Relaxed point defects in Ba2GaSbO6 (Fm-3m)

Each is one defect in a periodic cell, named by the atoms that it adds and removes. Nearby atoms may have rearranged, and its site needn't be the most stable one. Unless it was free, the lattice is the bulk crystal's, which may come from another functional.

One O vacancy (Ba12Ga6O35Sb6, charge +2), loosely relaxed in r2SCAN:
59
Lattice="8.0594 -4.0297 4.0297 8.0594 4.0297 -4.0297 4.0297 8.0594 4.0297" pbc="T T T"
O 8.12 4.029 -2.067
Ba 10.085 6.081 -1.977
O 3.949 1.934 -0.006
O 8.066 2.036 -0.01
O 12.075 2.002 -0.006
O 6.059 4.014 -0.026
Sb 8.08 4.026 -0.011
O 10.076 4.037 -0.011
Ga 12.086 4.022 0.032
O 14.115 3.986 -0.031
O 8.063 6.03 -0.01
O 12.103 6.051 -0.008
O 10.09 8.08 0.01
Sb 12.111 8.068 -0.002
O 12.149 10.124 -0.002
O 3.952 -0.004 1.931
O 8.065 -0.014 2.031
O 12.078 -0.007 2.007
Ba 6.075 2.044 2.045
Ba 10.074 2.026 2.03
Ba 14.074 2.033 2.033
O 4.034 4.035 2.024
O 8.073 4.033 2.005
O 12.087 4.029 2.042
O 16.107 4.008 1.985
Ba 6.056 6.001 1.974
Ba 10.104 6.009 1.984
Ba 14.102 6.027 2
O 12.094 8.066 1.988
O 16.106 8.061 2.024
Ba 14.111 10.044 2.041
Ba 10.077 10.086 2
O 7.981 8.059 2.09
O 8.122 -2.071 4.028
Sb 8.071 -0.019 4.02
O 10.07 -0.013 4.036
Ga 12.07 0.028 4.021
O 8.056 1.985 4.026
O 12.079 2.04 4.048
O 6.047 4.039 4.02
Ga 8.056 3.994 4.034
Sb 12.1 4.035 4.047
O 14.099 4.02 4.041
Ga 16.101 4.034 3.999
O 12.093 6.022 4.04
O 16.109 6.048 4.033
O 7.981 6.124 4.03
Sb 8.286 8.057 4.027
O 10.182 8.061 4.025
Ga 12.141 8.054 4.028
O 14.097 8.056 4.028
Sb 16.071 8.057 4.029
O 18.036 8.056 4.031
Ga 19.89 8.06 4.027
O 10.084 4.056 4.069
Ba 10.046 1.993 6.022
Ba 14.104 6.072 6.013
O 12.151 4.028 6.099
Ba 10.074 6.027 6.057

One O vacancy (Ba12Ga6O35Sb6, charge +1, atomic moments summing to 0.7 μB), relaxed in r2SCAN:
59
Lattice="8.0594 -4.0297 4.0297 8.0594 4.0297 -4.0297 4.0297 8.0594 4.0297" pbc="T T T"
O 8.133 4.028 -2.067
Ba 10.098 6.08 -1.977
O 4.016 2.033 0
O 8.056 2.027 -0.016
O 12.075 1.992 0.003
O 6.072 4.036 -0.029
Sb 8.073 4.024 -0.015
O 10.065 4.027 -0.009
Ga 12.086 4.025 0.019
O 14.128 3.988 -0.002
O 8.072 6.025 -0.022
O 12.099 6.061 0.004
O 10.102 8.084 -0.01
Sb 12.102 8.071 0.002
O 12.162 10.122 -0.001
O 4.018 -0.002 2.03
O 8.054 -0.014 2.028
O 12.075 0 1.998
Ba 6.055 2.026 2.024
Ba 10.066 2.022 2.022
Ba 14.088 2.024 2.027
O 4.043 4.048 2.03
O 8.069 4.022 1.994
O 12.083 4.025 2.032
O 16.118 4.014 1.997
Ba 6.068 6.003 1.975
Ba 10.084 6.032 2.001
Ba 14.096 6.034 2.004
O 8.045 8.055 1.993
O 12.086 8.071 1.999
O 16.105 8.053 2.034
Ba 14.118 10.043 2.043
Ba 10.064 10.069 2.017
O 8.129 -2.066 4.029
Sb 8.063 -0.015 4.025
O 10.055 -0.004 4.032
Ga 12.081 0.015 4.023
O 8.053 1.994 4.03
O 12.089 2.029 4.041
O 6.035 4.036 4.028
Ga 8.056 4.007 4.031
Sb 12.093 4.03 4.041
O 14.085 4.023 4.03
Ga 16.111 4.032 4.01
O 8.048 6.025 4.028
O 12.084 6.027 4.04
O 16.105 6.058 4.026
Sb 8.134 8.057 4.028
O 10.084 8.059 4.026
Ga 12.095 8.057 4.028
O 14.089 8.054 4.031
Sb 16.075 8.056 4.029
O 18.055 8.055 4.03
Ga 19.916 8.057 4.028
O 10.099 4.027 4.067
Ba 10.058 1.998 6.031
Ba 10.059 6.044 6.04
Ba 14.111 6.069 6.016
O 12.158 4.026 6.092

One Ba vacancy (Ba11Ga6O36Sb6, charge -2), loosely relaxed in r2SCAN:
59
Lattice="8.0594 -4.0297 4.0297 8.0594 4.0297 -4.0297 4.0297 8.0594 4.0297" pbc="T T T"
Ga 8.109 4.072 -3.985
Ba 10.069 2.05 -2.027
O 8.017 3.985 -2.012
O 4.08 2.007 -0.053
Ga 12.043 4.081 -0.056
Sb 4.001 0.029 0.023
Ga 8.052 0.011 -0.005
O 10.086 0.002 -0.002
O 8.06 2.033 0
O 12.094 2 -0.005
Ga 3.991 3.978 0.045
O 6.069 4.029 -0.004
O 10.066 3.981 0.045
O 14.126 4.029 -0.005
Sb 8.089 4.062 -0.036
O 8.013 6.038 0.045
O 12.141 6.054 0.05
Ga 8.109 8.01 -0.046
Sb 12.058 8.03 -0.035
O 10.081 8.102 0.044
O 12.09 10.052 -0.006
Ba 10.082 -2.022 2.049
O 4.082 -0.054 2
O 8.058 0.004 2.026
O 12.095 0.005 1.999
Ba 6.02 2.015 2.011
Ba 10.074 2.016 2.01
Ba 14.138 2.018 2.01
O 8.059 4.025 1.993
O 12.095 4.03 2.024
O 4.077 4.073 2.017
O 16.073 4.081 2.005
Ba 6.047 6.041 2.011
Ba 14.105 6.046 2.011
Ba 10.068 6.052 1.975
O 8.062 8.06 2.032
O 12.091 8.065 1.995
O 16.118 8.059 2.02
Ba 10.077 10.075 2.013
O 8.015 -2.01 3.974
O 10.067 0.051 3.975
O 8.057 2 4.021
O 12.096 2.026 4.022
O 6.028 4.033 4.03
Ga 8.051 4.028 4.015
O 10.087 4.027 4.023
Sb 12.094 4.028 4.024
O 14.094 4.038 4.03
O 12.088 6.035 4.025
O 8.064 6.059 4.02
O 16.118 6.061 4.033
O 6.053 8.013 3.981
O 10.059 8.055 4.022
Sb 16.123 8.06 4.027
O 18.124 8.055 4.019
Sb 8.09 -0.033 4.058
Ba 10.082 1.976 6.046
O 12.088 4.022 6.024
Ba 10.076 6.043 6.039

One Ga vacancy (Ba12Ga5O36Sb6, charge -3), loosely relaxed in r2SCAN:
59
Lattice="8.0594 -4.0297 4.0297 8.0594 4.0297 -4.0297 4.0297 8.0594 4.0297" pbc="T T T"
Ba 6.109 2.101 -2.102
Ba 9.997 5.979 -2.095
O 8.059 4.04 -1.841
O 2.201 -0.005 0.005
Sb 4.104 0.003 -0.004
O 6.067 -0.003 0.002
Ga 8.06 0 -0.001
Sb 12.015 -0.004 0.003
O 13.918 0.004 -0.005
O 4.089 2.017 -0.01
O 8.058 2.014 0.036
O 12.027 2.022 -0.003
Ga 4.03 4.027 -0.003
O 6.035 4.039 0.05
Ga 12.089 4.005 -0.024
O 14.101 4.08 0.017
O 12.079 6.031 0.003
O 10.065 8.008 -0.01
Sb 12.074 7.999 -0.017
Ga 8.059 8.061 0.002
O 12.087 9.9 -0.011
Sb 8.044 4.045 0.061
O 10.077 4.047 0.051
O 8.043 6.055 0.057
Ba 14.182 1.935 1.947
Ba 14.023 10.159 1.927
O 4.091 -0.003 2.022
O 8.062 0.036 2.013
O 12.029 -0.01 2.017
Ba 6.041 2.017 2.006
Ba 10.077 2.007 2.018
O 4.014 3.972 2.003
O 8.049 4.026 2.028
O 12.099 4.032 2.001
O 16.134 4.086 2.026
Ba 14.109 6.042 2.022
Ba 10.069 6.051 2.012
O 12.087 8.022 2.015
O 8.119 8.068 2.011
O 16.058 8.062 2.007
Ba 6.126 -2.102 2.101
Ba 5.966 6.123 2.082
O 8.061 -1.841 4.04
O 10.084 0.05 4.039
Sb 8.074 0.06 4.045
O 8.069 2.027 4.027
O 12.106 2.003 3.971
O 6.048 3.978 4.012
O 10.071 4.012 3.978
Sb 12.104 4.013 3.97
O 14.114 4.02 3.979
O 8.122 6.036 4.032
O 12.091 6.045 3.992
O 16.06 6.042 4.038
O 14.082 8.061 4.026
Ga 8.059 4.053 4.053
O 12.09 4.019 5.871
Ba 10.153 2.08 6.123
Ba 14.038 5.957 6.13

One Ga vacancy (Ba12Ga5O36Sb6, charge -2, atomic moments summing to 0.9 μB), loosely relaxed in r2SCAN:
59
Lattice="8.0594 -4.0297 4.0297 8.0594 4.0297 -4.0297 4.0297 8.0594 4.0297" pbc="T T T"
Ba 6.104 2.093 -2.091
Ba 10 2.099 -2.099
Ba 10.001 5.969 -2.095
O 8.054 4.049 -1.833
Sb 4.117 0 0
O 6.071 -0.002 0.001
Ga 8.059 0 0
O 10.048 0.001 -0.002
O 13.91 0 0
O 4.083 2.016 -0.006
O 8.057 2.012 0.035
O 12.032 2.018 -0.004
Ga 4.03 4.029 -0.001
O 10.075 4.042 0.048
Ga 12.089 4.004 -0.025
O 14.104 4.077 0.013
O 12.079 6.024 0.001
O 10.064 8.005 -0.011
Sb 12.075 7.985 -0.008
Ga 8.06 8.059 0
O 12.084 9.891 -0.019
O 6.034 4.041 0.054
Sb 8.046 4.036 0.073
O 8.04 6.048 0.051
Ba 14.179 1.933 1.942
O 4.087 -0.004 2.019
O 8.062 0.033 2.013
O 12.037 -0.006 2.016
Ba 6.043 2.017 2.012
Ba 10.075 2.013 2.016
O 4.011 3.98 2.009
O 8.049 4.028 2.034
O 12.1 4.03 1.994
O 16.137 4.078 2.02
Ba 10.072 6.046 2.013
Ba 14.106 6.043 2.017
O 12.086 8.025 2.017
O 8.112 8.065 2.013
O 16.062 8.063 2.009
Ba 5.971 6.126 2.09
O 8.063 -1.833 4.048
Sb 8.074 0.073 4.037
O 10.086 0.053 4.04
O 8.069 2.034 4.028
O 12.109 2.01 3.978
O 6.045 3.981 4.016
O 10.074 4.016 3.98
Sb 12.103 4.023 3.955
O 14.115 4.018 3.975
O 8.117 6.04 4.033
O 12.092 6.047 3.994
O 16.066 6.042 4.035
O 6.239 8.058 4.029
Sb 16.031 8.058 4.029
Ga 8.059 4.055 4.053
O 12.095 4.01 5.861
Ba 10.147 2.087 6.122
Ba 10.147 5.961 6.125
Ba 14.046 5.965 6.123

One Sb vacancy (Ba12Ga6O36Sb5, charge -5), loosely relaxed in r2SCAN:
59
Lattice="8.0594 -4.0297 4.0297 8.0594 4.0297 -4.0297 4.0297 8.0594 4.0297" pbc="T T T"
Ga 8.096 4.075 -3.99
O 8.082 4.091 -1.97
Ba 10.203 6.163 -1.883
O 4.05 1.968 -0.062
O 6.081 4.023 -0.052
O 14.152 3.956 -0.051
O 2.053 0.048 0.004
O 6.005 0.004 0.049
Ga 8.021 0.04 0.045
Sb 12.088 0.018 0.019
O 14.052 0.072 0.05
O 12.083 2.037 0.032
Ga 4.065 3.988 -0.047
Sb 8.057 4.034 0.005
O 10.033 3.98 -0.005
Ga 12.05 3.983 -0.041
O 12.099 5.801 -0.007
O 8.007 6.008 0.014
O 9.817 8.068 -0.01
O 12.076 10.316 0.005
O 10.123 0.049 0.071
O 8.035 2.059 0.06
O 4.018 4.023 1.771
O 16.065 4.002 1.948
Ba 10.193 6.188 1.871
Ba 13.984 6.187 1.87
Ba 10.204 9.941 1.897
Ba 13.971 9.954 1.882
O 4.003 -0.062 1.968
O 8.054 -0.035 1.991
O 12.091 0.032 2.037
Ba 10.052 2.038 2.02
Ba 14.122 2.02 2.038
O 8.107 4.043 1.978
O 8.007 8.044 2.049
Ba 5.914 2.145 2.131
O 12.091 4.004 2.062
O 16.17 8.084 2.08
Ba 5.922 5.899 2.158
O 12.099 8.064 2.257
O 8.063 -2.038 3.995
O 10.023 -0.051 3.957
Sb 8.057 -0.02 4.009
O 8.11 1.948 4.002
O 12.084 2.062 4.003
O 6.299 4.019 4.039
Ga 8.123 4.041 4.016
O 10.067 4.025 4.032
Sb 12.087 4.029 4.029
O 14.108 4.033 4.025
Ga 16.052 4.016 4.041
O 8.108 6.078 4.015
Sb 8.059 8.051 4.023
O 12.091 5.996 4.054
O 16.065 6.109 4.056
O 12.083 4.054 5.996
Ba 10.053 6.038 6.018
Ba 14.122 6.019 6.036
Ba 10.192 1.869 6.186

One Sb vacancy (Ba12Ga6O36Sb5, charge -4, atomic moments summing to 0.9 μB), loosely relaxed in r2SCAN:
59
Lattice="8.0594 -4.0297 4.0297 8.0594 4.0297 -4.0297 4.0297 8.0594 4.0297" pbc="T T T"
O 8.084 4.078 -1.978
Ba 10.199 6.162 -1.889
O 4.055 1.977 -0.051
Ga 4.062 3.999 -0.057
O 6.082 4.024 -0.052
O 2.053 0.049 0.002
O 6.004 0.003 0.05
Sb 12.088 0.017 0.018
Ga 0.033 0.055 0.029
O 14.054 0.061 0.04
O 12.081 2.032 0.025
O 8.031 2.05 0.049
Sb 8.057 4.03 0.001
O 10.033 3.978 -0.004
Ga 12.053 3.973 -0.031
O 14.151 3.967 -0.042
O 12.094 5.804 -0.01
O 8.017 6.01 0.008
O 9.818 8.065 -0.008
O 12.08 10.313 0.01
Ga 8.024 0.029 0.055
O 10.121 0.04 0.06
O 4.023 4.018 1.774
Ba 10.172 6.171 1.888
Ba 14.002 6.169 1.888
Ba 10.202 9.943 1.894
Ba 13.975 9.955 1.886
O 4.002 -0.05 1.977
O 8.052 -0.027 1.995
O 12.093 0.025 2.032
Ba 10.055 2.023 2.016
Ba 14.119 2.016 2.023
O 8.097 4.036 1.981
O 16.07 4.008 1.954
O 8.018 8.05 2.047
Ba 5.915 2.144 2.134
O 12.09 4.01 2.06
Ba 5.943 5.914 2.142
O 16.165 8.078 2.073
O 12.093 8.07 2.254
O 8.065 -2.034 4.002
Sb 8.058 -0.02 4.01
O 10.024 -0.041 3.968
O 8.105 1.955 4.009
O 12.085 2.06 4.01
O 6.298 4.021 4.036
Ga 8.135 4.036 4.022
O 10.07 4.028 4.03
Sb 12.087 4.03 4.03
O 14.104 4.029 4.029
Ga 16.039 4.021 4.034
O 12.09 5.998 4.048
O 8.098 6.077 4.021
O 16.07 6.102 4.048
Sb 8.059 8.057 4.027
O 12.084 4.047 5.999
Ba 10.057 6.042 6.033
Ba 14.118 6.034 6.041
Ba 10.174 1.887 6.17

One interstitial O atom (Ba12Ga6O37Sb6, charge -2), loosely relaxed in r2SCAN:
61
Lattice="8.0594 -4.0297 4.0297 8.0594 4.0297 -4.0297 4.0297 8.0594 4.0297" pbc="T T T"
O 8.061 3.996 -1.986
Ba 10.068 6.09 -1.976
Ba 10.007 1.953 -1.814
O 6.05 3.986 -0.052
O 6.009 0.082 -0.007
O 1.903 0.65 0.009
O 4.084 1.979 0
O 12.076 1.983 0.046
Ga 3.995 3.941 -0.02
Sb 8.043 4.014 0
O 10.046 4.019 0.035
Ga 12.08 4.027 -0.012
O 14.072 4.076 0.012
O 8.044 6.021 -0.04
O 12.078 6.066 -0.024
Ga 8.055 8.054 0.01
O 10.086 8.064 0.026
Sb 12.102 8.08 -0.003
O 11.986 10.059 0.001
O 8.028 2.014 0.054
Ba 5.965 5.979 1.813
Ba 10.119 6.046 1.949
O 3.983 -0.057 2.031
O 8.039 -0.007 2.03
O 12.067 -0.031 2
Ba 5.998 1.977 1.993
Ba 10.042 1.99 2.036
Ba 14.092 1.989 1.997
O 4.007 4.029 2.02
O 8.026 4.039 1.99
O 12.087 4.025 2.002
O 16.104 4.059 2.034
Ba 14.097 6.048 2.004
O 8.005 8.005 1.998
O 12.084 8.043 2.01
O 16.104 8.057 2.043
Ba 10.033 10.032 2.038
Ba 6.09 -2.03 2.092
Sb 8.028 0.017 4.048
O 10.037 -0.015 4.033
O 8.048 1.988 4.034
O 12.083 1.969 3.965
O 10.132 3.824 4.02
O 6.027 3.912 4.03
Sb 12.072 3.993 4.008
O 14.067 4.024 3.984
Ga 8.038 4.192 4.023
O 8.798 5.935 4.031
O 12.056 6.005 4.019
O 16.107 6.038 4.034
O 6.578 6.491 4.028
Sb 7.902 7.875 4.033
Ga 4.163 8.028 4.041
Ga 11.991 8.025 4.047
O 14.103 8.014 4.048
Sb 16.117 8.038 4.039
O 18.104 8.043 4.042
O 7.907 -1.927 4.092
Ba 10.068 2.015 6.05
O 12.099 4.002 6.018
Ba 14.083 6.067 6.008

One interstitial O atom (Ba12Ga6O37Sb6, charge -1, atomic moments summing to 0.9 μB), loosely relaxed in r2SCAN:
61
Lattice="8.0594 -4.0297 4.0297 8.0594 4.0297 -4.0297 4.0297 8.0594 4.0297" pbc="T T T"
O 8.035 4.027 -1.991
Ba 10.024 6.103 -1.971
Ba 10.008 1.984 -1.898
O 5.921 0.018 -0.001
Sb 3.913 0.131 0.005
O 1.892 0.463 0.015
O 7.997 1.989 -0.001
O 12.073 1.992 0.002
O 4.047 2.095 -0.007
O 6.041 4.013 -0.037
Sb 8.026 4.012 -0.007
O 10.031 4.017 0.007
Ga 12.068 4.052 -0.013
O 14.079 4.08 0.005
O 8.035 6.04 -0.008
O 12.057 6.077 0.001
O 10.077 8.094 0.025
Sb 12.084 8.076 0.009
O 12.118 10.076 0.014
Ba 5.997 6.017 1.928
Ba 10.005 -1.974 1.977
O 8.006 0.006 2.023
O 12.061 -0.01 1.989
O 3.985 0.063 2.03
Ba 6 2.008 2.002
Ba 10.059 1.99 1.994
Ba 14.083 2.012 1.998
O 4.004 4.038 2.039
O 8.007 3.964 1.951
O 12.09 4.02 1.998
O 16.089 4.061 2.016
Ba 14.061 6.043 2.031
Ba 10.074 6.05 1.956
O 8.003 8.105 2.016
O 12.056 8.053 2.017
Ba 10.054 10.067 2.008
Ba 6.022 -2.014 2.061
O 16.085 7.991 2.079
Ga 8.069 -4.008 4.033
Sb 8.014 -0.004 4.038
O 10.013 0.006 4.024
Ga 12.069 0.018 4.013
O 8.019 1.979 4.027
O 12.163 1.959 3.99
O 10.195 3.694 4.021
Ga 8.003 3.882 4.028
O 6.009 3.965 4.04
Sb 12.086 3.992 4.016
O 14.066 4.036 4.006
O 8.814 5.498 4.01
O 12.02 6.019 4.023
Ga 12.005 8.045 4.033
O 14.076 8.04 4.037
Sb 16.091 8.036 4.035
O 18.107 8.035 4.045
O 7.921 -1.959 4.059
Ga 16.094 4.052 4.059
O 16.089 6.037 4.052
O 7.152 6.472 4.06
O 12.09 4.016 6.029
Ba 10.08 1.999 6.074

One interstitial Ba atom (Ba13Ga6O36Sb6, charge +2), loosely relaxed in r2SCAN:
61
Lattice="8.0594 -4.0297 4.0297 8.0594 4.0297 -4.0297 4.0297 8.0594 4.0297" pbc="T T T"
O 8.099 3.991 -1.994
Ba 10.099 6.082 -1.982
Ba 10.112 1.965 -1.673
O 6.084 3.828 -0.168
O 8.226 6.018 -0.168
O 14.097 0.009 0.01
O 4.053 2.034 0.045
O 12.096 1.979 0.034
Sb 8.114 3.967 -0.019
Ga 12.094 4.081 0.028
O 14.132 4.067 0.018
O 12.031 6.046 0.023
O 10.057 8.033 0.032
Ga 8.042 -0.023 0.053
Sb 4.109 0.079 0.115
O 6.057 0.069 0.052
Ga 16.048 0.078 0.088
O 8.102 1.994 0.063
O 10.078 3.989 0.06
Sb 12.021 7.989 0.099
O 2.063 0.209 0.225
O 11.899 10.017 0.215
Ba 6.01 6.024 0.739
Ba 14.081 2.05 1.742
O 12.078 -0.026 2.013
Ba 10.051 1.999 2.023
O 12.04 4.089 2.012
O 16.138 4.053 1.991
O 7.932 4.161 2.004
Ba 14.099 6.041 2.045
Ba 6.068 -1.994 2.07
O 8.072 0.002 2.06
O 4.08 0.05 2.094
Ba 6.071 2.074 2.068
O 4.144 4.148 2.088
Ba 9.988 6.052 2.054
O 7.943 7.949 2.114
O 12.043 8.004 2.081
O 16.144 8.015 2.092
Ba 10.051 10.027 2.052
Ba 6.062 6.058 3.36
O 11.874 2.06 3.852
O 14.059 4.216 3.882
O 8.046 -1.993 4.038
Ga 11.984 -0.094 3.979
Sb 8.078 0.022 4.037
O 8.115 2.008 4.033
Sb 12.007 4.109 3.993
Ga 16.193 4.11 3.972
O 10.063 -0.036 4.055
O 10.053 4.057 4.064
O 16.163 6.032 4.077
O 12.015 6.056 4.094
O 14.121 8.006 4.08
Sb 16.121 8.011 4.069
Ga 8.139 3.929 4.154
O 6.021 3.843 4.251
O 8.252 6.09 4.293
O 12.198 3.906 6.036
Ba 10.14 2.006 6.073
Ba 14.091 5.992 6.063

One interstitial Ga atom (Ba12Ga7O36Sb6, charge +3), loosely relaxed in r2SCAN:
61
Lattice="8.0594 -4.0297 4.0297 8.0594 4.0297 -4.0297 4.0297 8.0594 4.0297" pbc="T T T"
Ba 6.067 2.011 -2.001
O 8.11 3.969 -2
Ba 10.063 6.03 -2.016
Ba 10.093 1.986 -1.457
O 6.048 4.004 -0.066
O 8.084 6.047 -0.08
Sb 4.088 0.059 0.006
Ga 16.034 0.087 -0.009
O 3.994 2.009 0.005
Sb 8.059 4.029 0.002
O 14.119 4.03 0.001
Ga 12.135 4.052 0.04
O 12.123 6.049 -0.002
Sb 12.03 7.999 -0.003
O 10.078 8.09 -0.006
O 12.236 10.07 -0.019
Ga 8.041 -0.044 0.058
O 10.093 -0.045 0.09
O 8.035 2.01 0.083
O 12.132 1.975 0.079
O 10.07 4.052 0.069
Ba 6.026 6.071 1.458
Ba 14.103 2.024 1.948
Ba 6.029 -2.012 2.038
O 4.001 -0.029 1.992
O 8.045 -0.01 2.049
O 12.109 -0.04 2.013
Ba 6.055 2.026 2.019
O 16.134 4.038 1.983
O 4.057 4.056 2.04
O 8.008 4.088 2.003
O 12.07 4.068 2.019
Ba 10.051 6.046 2.004
Ba 14.111 6.055 2.032
O 12.116 8.091 1.98
Ba 10.076 2.003 2.084
O 8.032 8.027 2.052
O 16.098 8.076 2.053
O 14.084 4.073 3.942
O 8.079 -2.015 4.03
Sb 8.059 -0.001 4.03
O 10.058 -0.004 4.031
Ga 12.042 -0.025 3.991
O 8.04 2.013 4.031
O 12.046 2.052 3.952
Ga 8.144 3.94 4.041
O 10.064 4.079 4.032
Sb 12.059 4.08 3.997
Ga 16.137 4.072 3.974
O 6.043 4.173 4.038
Ga 6.045 6.043 4.03
O 16.143 6.032 4.034
O 12.064 6.056 4.027
O 6.046 7.912 4.023
O 10.07 8.028 4.039
O 18.143 8.008 4.03
O 7.913 6.048 4.051
Sb 16.148 8.007 4.064
Ba 10.09 2.009 6.022
O 12.109 4.011 6.008
Ba 14.096 6.03 6.028

One interstitial Ga atom (Ba12Ga7O36Sb6, charge +1), loosely relaxed in r2SCAN:
61
Lattice="8.0594 -4.0297 4.0297 8.0594 4.0297 -4.0297 4.0297 8.0594 4.0297" pbc="T T T"
Ba 6.005 2.032 -1.964
O 8.013 4.076 -2.008
Ba 10.055 6.083 -1.98
Ba 9.868 2.223 -1.816
Ga 8.015 -0.006 0.021
O 10.08 0.007 0.004
O 14.094 0.01 0.007
Sb 3.985 0.137 0.044
O 12.078 2.013 0.002
O 4.015 2.088 0.046
O 8.034 2.052 0.033
O 14.118 4.018 -0.018
O 6.017 4.055 0.03
Sb 8.005 4.084 -0.046
O 10.031 4.059 0.031
Ga 12.095 4.071 0.015
O 8.032 6.075 0.025
O 10.004 8.084 0.04
O 12.031 10.104 0.045
O 1.98 0.045 0.054
O 5.993 0.047 0.053
Sb 12.106 -0.018 0.081
Ga 4.015 4.069 0.067
O 12.04 6.096 0.052
Sb 11.958 8.098 0.052
Ba 10.245 1.84 1.85
O 8.02 4.067 1.878
Ba 6.059 -1.992 2.016
O 8.062 -0.032 2.008
O 12.099 -0.012 2.043
Ba 5.992 2.026 2.047
Ba 14.108 2.032 2.001
O 12.116 4.021 2.009
O 16.119 4.022 1.997
Ba 14.09 6.029 2.014
Ba 6.018 6.076 2.02
O 3.99 0.066 2.057
O 3.97 4.074 2.075
Ba 10.052 6.098 2.052
O 8.023 8.102 2.068
O 12.026 8.104 2.056
O 16.122 8.058 2.188
Ga 8.65 3.43 3.448
O 8.037 -2.053 4.018
Sb 8.067 -0.103 4.021
O 10.072 -0.011 4.01
O 8.051 1.828 4.007
O 12.111 2.02 4.019
O 10.253 4.026 4.022
Sb 12.184 4.026 4.013
O 14.139 4.04 4.024
Ga 16.101 4.048 4.047
O 12.101 6.029 4.013
O 16.111 6.051 4.04
O 5.83 4.069 4.071
O 8.031 6.265 4.087
Ga 7.432 4.665 4.649
O 12.111 4.02 6.02
Ba 14.087 6.04 6.043
Ba 10.064 2.019 6.072
Ga 12.066 4.025 8.029

One interstitial Ga atom (Ba12Ga7O36Sb6, charge +2, atomic moments summing to 0.9 μB), loosely relaxed in r2SCAN:
61
Lattice="8.0594 -4.0297 4.0297 8.0594 4.0297 -4.0297 4.0297 8.0594 4.0297" pbc="T T T"
Ba 6.002 2.038 -1.97
O 8.009 4.075 -1.997
Ba 10.046 6.085 -1.98
Ba 9.855 2.234 -1.812
O 5.993 0.041 0.044
Ga 8.015 -0.006 0.022
O 14.095 0.003 -0.004
Sb 3.985 0.129 0.039
O 12.081 1.996 -0.023
O 4.003 2.085 0.048
O 14.119 4.024 -0.009
O 6.016 4.062 0.04
Sb 7.997 4.091 -0.028
Ga 12.096 4.071 0.014
O 8.029 6.071 0.03
O 12.054 6.095 0.045
O 10.013 8.085 0.043
O 12.058 10.091 0.047
O 1.991 0.021 0.052
Sb 12.113 -0.025 0.064
O 8.03 2.069 0.058
Ga 4.012 4.067 0.065
O 10.017 4.06 0.053
Sb 11.97 8.095 0.051
Ba 10.258 1.83 1.847
O 7.994 4.099 1.928
Ba 6.072 -1.975 2.037
O 3.983 0.042 2.046
O 8.07 -0.006 2.018
O 12.103 -0.01 2.033
Ba 5.981 2.01 2.028
Ba 14.109 2.028 2.005
O 12.091 4.017 2.015
O 16.118 4.024 1.992
Ba 14.073 6.013 2.037
Ba 5.995 6.101 2.007
Ba 10.069 6.112 2.028
O 12.051 8.107 2.049
O 3.986 4.067 2.081
O 16.148 8.026 2.137
O 8.024 8.101 2.072
Ga 8.686 3.393 3.409
O 8.051 -2.049 4.017
Sb 8.067 -0.094 4.025
O 10.062 0.014 4.012
O 8.025 1.871 4.037
O 12.084 2.034 4.018
Sb 12.171 4.029 4.014
O 14.128 4.039 4.021
Ga 16.1 4.047 4.046
O 10.208 4.055 4.04
O 12.088 6.029 4.02
O 16.113 6.053 4.034
O 14.123 8.065 4.012
O 5.874 4.038 4.053
O 8.059 6.223 4.057
Ga 7.395 4.703 4.687
O 12.096 4.028 6.014
Ba 14.095 6.04 6.044
Ba 10.088 1.994 6.087
Ga 12.069 4.027 8.031

One interstitial Sb atom (Ba12Ga6O36Sb7, charge +5), loosely relaxed in r2SCAN:
61
Lattice="8.0594 -4.0297 4.0297 8.0594 4.0297 -4.0297 4.0297 8.0594 4.0297" pbc="T T T"
Ba 5.924 2.038 -1.993
O 7.901 4.142 -1.974
Ba 10.013 6.021 -2.03
Ba 9.264 2.184 -1.822
O 11.96 1.883 -0.414
O 14.082 3.947 -0.089
O 6.029 0.094 0.045
O 5.967 4.042 0.016
O 10.014 4.044 -0.006
Ga 12.077 4.088 0.05
O 7.987 6.067 0.035
O 12.156 6.076 -0.036
O 9.97 8.007 -0.037
Sb 11.879 8.052 0.002
O 11.977 10.042 0.007
O 14.085 0.04 0.065
O 3.964 2.034 0.07
O 7.905 2.073 0.113
Sb 7.936 4.128 0.053
O 3.923 -0.385 1.915
Ba 10.1 1.943 1.931
O 8.151 -0.014 2.014
O 12.033 0.027 1.993
Ba 6.003 1.983 1.994
Ba 14.082 2.028 2.003
O 12.079 3.957 1.963
O 16.083 4.005 1.974
O 7.942 4.058 1.997
Ba 10.088 6.022 1.96
Ba 14.098 6.016 2.003
Ba 6 6.069 2.036
O 12 8.012 1.968
O 8.042 8.086 1.994
Ba 6.5 -1.99 2.05
O 4.132 4.032 2.12
O 16.475 7.979 2.057
Ga 8.25 3.713 3.763
O 8.399 6.144 3.947
O 14.136 8.058 3.878
Sb 8.064 8.167 3.919
O 8.143 -2.036 4.023
Sb 8.084 -0.036 4.042
Ga 12.069 0.044 4.04
O 7.978 1.925 3.996
O 12.079 2.011 4.017
O 10.098 3.983 3.96
Sb 12.101 3.981 3.984
O 14.07 4.04 4.001
Ga 16.05 4.001 3.988
O 12.086 5.998 3.967
O 16.115 6.004 4
O 10.08 0.014 4.056
O 6.074 7.925 4.074
Sb 16.142 7.928 4.097
Ga 12.046 7.986 4.054
O 6.557 4.49 4.498
Sb 7.728 5.663 5.642
Ba 10.115 1.947 6.021
O 12.099 3.998 6.011
Ba 14.103 6.018 6.018
Ga 12.044 4.04 8.009
